Computed properties of CaAs2S4 (R-3m)

CaAs2S4 was derived from CaBi2S4 (R-3m; itself a constructed crystal) by replacing Bi by As.

We optimised the atoms and lattice with plane-wave rev-vdW-DF2 in Quantum ESPRESSO, keeping the symmetry. For comparison we relaxed it with the hybrid HSE06+D3(BJ) (VASP).

Computing times, on virtual CPUs of a shared Intel Xeon server
Method | k-points | One run
rev-vdW-DF2 (Quantum ESPRESSO) | 9×9×9 | 3.1 min on 6 CPUs
r2SCAN+D3(BJ) (VASP) | 9×9×9 | not given
RS-DDH (VASP) | 5×5×5 | not given
HSE06+D3(BJ) (VASP) | 4×4×4 | not given
One run is the wall time to compute the 7-atom cell from scratch, at fixed geometry with those k-points, plus any analysis of its bands, orbitals and charges, which differs between methods. One run of RS-DDH (VASP) leaves out the run for its permittivity. Semilocal runs correct the energies, forces and stresses of HSE06+D3(BJ) (VASP) for a coarse k-mesh, and a single run's time leaves them out.

The formation energy's elemental references include the S8 molecule. HSE06+D3(BJ) (VASP): In tests on layered crystals, this functional made a layer's own lattice about 1% too small, and put the layers about 3% too close. The HSE06+D3(BJ) k-mesh is coarse, which can put its gap about 0.05 eV off.

The crystal is trigonal (R-3m). Its primitive cell in JSON:
{"lattice_angstrom": [[-3.737, 0.0, 0.0], [1.8685, -3.2363, 0.0], [1.8685, 1.0788, 12.2515]], "species": ["S", "S", "S", "S", "Ca", "As", "As"], "fractional": [[0.2574, 0.1287, 0.3862], [0.7426, 0.8713, 0.6138], [0.5727, 0.2863, 0.859], [0.4273, 0.7137, 0.141], [0.0, 0.0, 0.0], [0.8531, 0.4266, 0.2797], [0.1469, 0.5734, 0.7203]]}

Band gap (eV): rev-vdW-DF2 gives 1.01, HSE06+D3(BJ) gives 1.72
Formation energy (eV/atom): rev-vdW-DF2 gives −0.743, HSE06+D3(BJ) gives −0.737
Volume per atom (Å³): rev-vdW-DF2 gives 21.17, HSE06+D3(BJ) gives 20.06
Bulk modulus (GPa): rev-vdW-DF2 gives 42

In rev-vdW-DF2 the gap is direct; the valence edge is mainly S p; the conduction edge is mainly As p and S s. BEEF-vdW in the program VASP disagrees on the volume per atom, giving 22.83 Å³.

At 0 K, rev-vdW-DF2 finds no imaginary vibration at the zone centre, though the machine-learned potential SevenNet-l3i5+D3(BJ) finds it unstable, with imaginary vibration in a supercell of 28 atoms (down to 71i cm⁻¹).